Relaxed structures: Hg0.3125Cd0.6875S/Hg0.6875Mg0.3125S on CdS(001)

Each layer is strained to the substrate's lattice, and an alloy is one quasirandom cell.

Bulk Hg0.6875Mg0.3125S, strained in its (001) plane (11 Hg, 5 Mg and 16 S atoms), relaxed in r2SCAN+rVV10:
32
Lattice="8.2915 0 0 0 8.2915 0 0 0 11.5254" pbc="T T T"
Hg 4.165 4.185 0.619
Hg 8.288 4.154 0.649
Mg 4.146 8.29 0.687
Hg 8.275 8.275 0.654
S 2.083 4.138 2.109
S 6.223 4.144 2.138
S 2.123 8.29 2.077
S 6.152 8.288 2.097
Hg 2.083 2.057 3.602
Hg 6.2 2.056 3.612
Hg 2.089 6.223 3.591
Hg 6.21 6.23 3.603
S 4.138 2.121 5.136
S 8.29 2.078 5.083
S 4.149 6.147 5.111
S 0.002 6.213 5.061
Mg 4.147 4.145 6.518
Hg 4.162 8.269 6.532
Hg 8.259 4.153 6.602
Hg 8.28 8.283 6.552
S 2.155 4.233 7.95
S 6.109 4.147 8.01
S 2.077 8.223 8.007
S 6.217 8.283 8.059
Mg 6.217 2.076 9.335
Hg 2.146 2.1 9.367
Mg 2.074 6.216 9.395
Mg 6.175 6.21 9.362
S 8.267 6.21 10.648
S 8.246 2.074 10.697
S 4.134 6.321 10.736
S 4.257 2.001 10.806

A superlattice of the two layers (15 Cd, 27 Hg, 6 Mg and 48 S atoms), relaxed in r2SCAN:
96
Lattice="8.2915 0 0 0 8.2915 0 0 0 34.983" pbc="T T T"
Hg 0.009 0.005 0.776
Hg 4.139 0.001 0.779
Hg 0.008 4.145 0.755
Cd 4.138 4.141 0.766
S 6.209 4.158 2.231
S 2.071 0 2.281
S 2.084 4.144 2.252
S 6.222 8.283 2.259
Cd 2.069 2.08 3.718
Hg 6.217 2.082 3.723
Cd 2.071 6.21 3.722
Cd 6.221 6.212 3.718
S 0.013 2.074 5.2
S 4.127 2.074 5.2
S 4.149 6.218 5.179
S 8.289 6.217 5.181
Cd 4.151 4.151 6.646
Cd 8.285 4.151 6.647
Cd 4.151 8.286 6.647
Cd 8.286 8.286 6.647
S 6.218 4.145 8.111
S 2.072 4.167 8.095
S 2.073 8.273 8.103
S 6.219 8.288 8.116
Hg 2.076 2.078 9.566
Cd 6.219 2.073 9.568
Cd 2.073 6.218 9.583
Cd 6.217 6.215 9.575
S 4.16 2.088 11.047
S 8.281 2.083 11.046
S 4.146 6.192 11.035
S 8.29 6.207 11.035
Cd 4.141 4.143 12.526
Hg 0.001 8.288 12.513
Hg 4.142 8.282 12.5
Hg 8.29 4.148 12.556
S 2.098 4.147 14.026
S 6.189 4.156 14.022
S 2.075 8.29 14.001
S 6.214 8.273 13.995
Cd 2.091 2.063 15.465
Hg 6.184 2.058 15.482
Cd 2.093 6.228 15.471
Cd 6.196 6.225 15.484
S 0.01 2.064 16.909
S 0.002 6.219 16.903
S 4.118 1.99 16.988
S 4.141 6.321 16.972
Hg 4.146 4.167 18.339
Mg 4.141 0.006 18.416
Hg 0.004 4.143 18.386
Hg -0.001 8.285 18.408
S 6.146 0.006 19.81
S 6.211 4.133 19.842
S 2.142 8.29 19.825
S 2.081 4.137 19.858
Hg 2.09 2.057 21.338
Hg 6.195 2.059 21.333
Hg 2.094 6.222 21.324
Hg 6.203 6.226 21.301
S 8.286 2.077 22.8
S 4.159 6.141 22.832
S 8.282 6.219 22.769
S 4.146 2.12 22.866
Mg 4.156 4.143 24.23
Hg 4.168 8.263 24.246
Hg 8.258 4.158 24.302
Hg 8.273 8.283 24.266
S 2.159 4.23 25.639
S 6.11 4.152 25.71
S 2.077 8.213 25.709
S 6.217 8.289 25.777
Hg 2.144 2.097 27.049
Mg 6.207 2.09 27.027
Mg 2.09 6.202 27.078
Mg 6.186 6.206 27.051
S 8.279 6.202 28.314
S 8.239 2.088 28.369
S 4.145 6.315 28.408
S 4.254 2.003 28.49
Hg 4.168 4.188 29.823
Hg 8.27 8.276 29.82
Hg 8.285 4.16 29.85
Mg 4.148 8.282 29.869
S 2.12 8.289 31.233
S 2.082 4.147 31.304
S 6.224 4.157 31.346
S 6.153 8.281 31.267
Hg 2.079 2.048 32.761
Hg 6.207 2.047 32.779
Hg 2.086 6.241 32.764
Hg 6.215 6.247 32.803
S 0.004 2.063 34.25
S 4.137 2.075 34.28
S 0.015 6.232 34.259
S 4.137 6.212 34.289
